Relaxed surfaces of IrZrTi (I4mm)

Miller indices refer to the conventional cell with roughly a = 3.1 Å, c = 10.6 Å. A slab's termination, or an adsorbate's site, needn't be the most stable one. Unless it was free, the lattice is the bulk crystal's, which may come from another functional.

A (110) slab (4 Ir, 4 Ti and 4 Zr atoms), relaxed in r2SCAN:
12
Lattice="4.4818 0 0 -2.2409 5.1664 0 0 0 21.7227" pbc="T T F"
Zr 0 3.541 7.373
Ir 0 0.028 7.646
Ti 2.241 1.36 7.623
Ti 0 1.546 9.72
Zr 2.241 3.408 9.69
Ir 0 5.162 9.73
Ti 2.241 1.546 12.003
Zr 0 3.408 12.032
Ir 2.241 5.162 11.992
Ir 2.241 0.028 14.077
Ti 0 1.36 14.099
Zr 2.241 3.541 14.349

A (110) slab with F added as an adsorbate (1 F, 12 Ir, 12 Ti and 12 Zr atoms), relaxed in r2SCAN with the first 18 atoms held:
37
Lattice="-6.7227 5.1664 0 -6.7227 -5.1664 0 0 0 21.7227" pbc="T T F"
Zr -11.204 -1.626 6.123
Zr -6.723 -1.626 6.123
Zr -2.241 -1.626 6.123
Ir -6.723 -5.139 6.396
Ir -8.964 0.028 6.396
Ir -4.482 0.028 6.396
Ti -11.204 1.36 6.373
Ti -6.723 1.36 6.373
Ti -2.241 1.36 6.373
Zr -8.964 -1.758 8.44
Zr -4.482 -1.758 8.44
Zr -6.723 3.408 8.44
Ti -6.723 -3.621 8.47
Ir -11.204 -0.005 8.48
Ir -6.723 -0.005 8.48
Ir -2.241 -0.005 8.48
Ti -8.964 1.546 8.47
Ti -4.482 1.546 8.47
Ir -8.964 0.013 10.725
Ir -4.472 0.039 10.735
Ti -6.731 1.569 10.695
Zr -6.706 -1.76 10.791
Zr -2.291 -1.752 10.792
Ti -11.241 1.529 10.767
Ti -2.175 1.522 10.781
Zr -4.443 3.386 10.755
Ir -6.719 5.094 10.755
Ir -6.729 0.221 12.74
Ir -11.187 -0.131 12.788
Ir -2.205 -0.009 12.848
Ti -9.095 1.385 12.836
Ti -4.355 1.403 12.842
Ti -6.637 -3.879 12.988
Zr -8.845 -1.586 13.102
Zr -6.748 3.473 13.102
Zr -4.65 -1.578 13.174
F -5.995 -2.692 14.439

A (110) slab with F added as an adsorbate (1 F, 12 Ir, 12 Ti and 12 Zr atoms), relaxed in r2SCAN with the first 18 atoms held:
37
Lattice="-6.7227 5.1664 0 -6.7227 -5.1664 0 0 0 21.7227" pbc="T T F"
Zr -11.204 -1.626 6.123
Zr -6.723 -1.626 6.123
Zr -2.241 -1.626 6.123
Ir -6.723 -5.139 6.396
Ir -8.964 0.028 6.396
Ir -4.482 0.028 6.396
Ti -11.204 1.36 6.373
Ti -6.723 1.36 6.373
Ti -2.241 1.36 6.373
Zr -8.964 -1.758 8.44
Zr -4.482 -1.758 8.44
Zr -6.723 3.408 8.44
Ti -6.723 -3.621 8.47
Ir -11.204 -0.005 8.48
Ir -6.723 -0.005 8.48
Ir -2.241 -0.005 8.48
Ti -8.964 1.546 8.47
Ti -4.482 1.546 8.47
Ir -6.716 -5.123 10.744
Ir -4.488 0.044 10.744
Ti -2.241 1.597 10.663
Zr -6.648 -1.771 10.791
Ir -8.964 -0.116 10.751
Ti -11.137 1.511 10.784
Ti -6.79 1.511 10.784
Zr -8.964 3.421 10.756
Zr -4.557 3.396 10.791
Ir -2.241 0.307 12.708
Ir -11.2 -0.106 12.84
Ir -6.727 -0.106 12.84
Ti -6.529 -3.762 12.865
Ti -8.964 1.234 12.925
Ti -4.675 1.405 12.865
Zr -8.964 -1.721 13.127
Zr -4.182 -1.563 13.161
Zr -7.023 3.603 13.161
F -8.964 2.682 14.292

A (110) slab with F added as an adsorbate (1 F, 12 Ir, 12 Ti and 12 Zr atoms), relaxed in r2SCAN with the first 18 atoms held:
37
Lattice="-6.7227 5.1664 0 -6.7227 -5.1664 0 0 0 21.7227" pbc="T T F"
Zr -11.204 -1.626 6.123
Zr -6.723 -1.626 6.123
Zr -2.241 -1.626 6.123
Ir -6.723 -5.139 6.396
Ir -8.964 0.028 6.396
Ir -4.482 0.028 6.396
Ti -11.204 1.36 6.373
Ti -6.723 1.36 6.373
Ti -2.241 1.36 6.373
Zr -8.964 -1.758 8.44
Zr -4.482 -1.758 8.44
Zr -6.723 3.408 8.44
Ti -6.723 -3.621 8.47
Ir -11.204 -0.005 8.48
Ir -6.723 -0.005 8.48
Ir -2.241 -0.005 8.48
Ti -8.964 1.546 8.47
Ti -4.482 1.546 8.47
Ir -8.958 -0.003 10.735
Ir -0.005 -0.003 10.735
Ir -4.482 0.069 10.701
Ti -6.752 1.555 10.741
Ti -2.212 1.555 10.741
Zr -4.482 3.401 10.743
Zr -6.682 -1.753 10.802
Zr -2.281 -1.753 10.802
Ti -11.204 1.53 10.769
Ir -11.204 -0.158 12.781
Ir -6.738 0.088 12.803
Ir -2.225 0.088 12.803
Ti -4.482 1.418 12.816
Ti -6.633 -3.859 12.874
Ti -9.053 1.308 12.874
Zr -8.904 -1.67 13.108
Zr -6.782 3.496 13.108
Zr -4.482 -1.527 13.261
F -4.482 -2.514 14.94
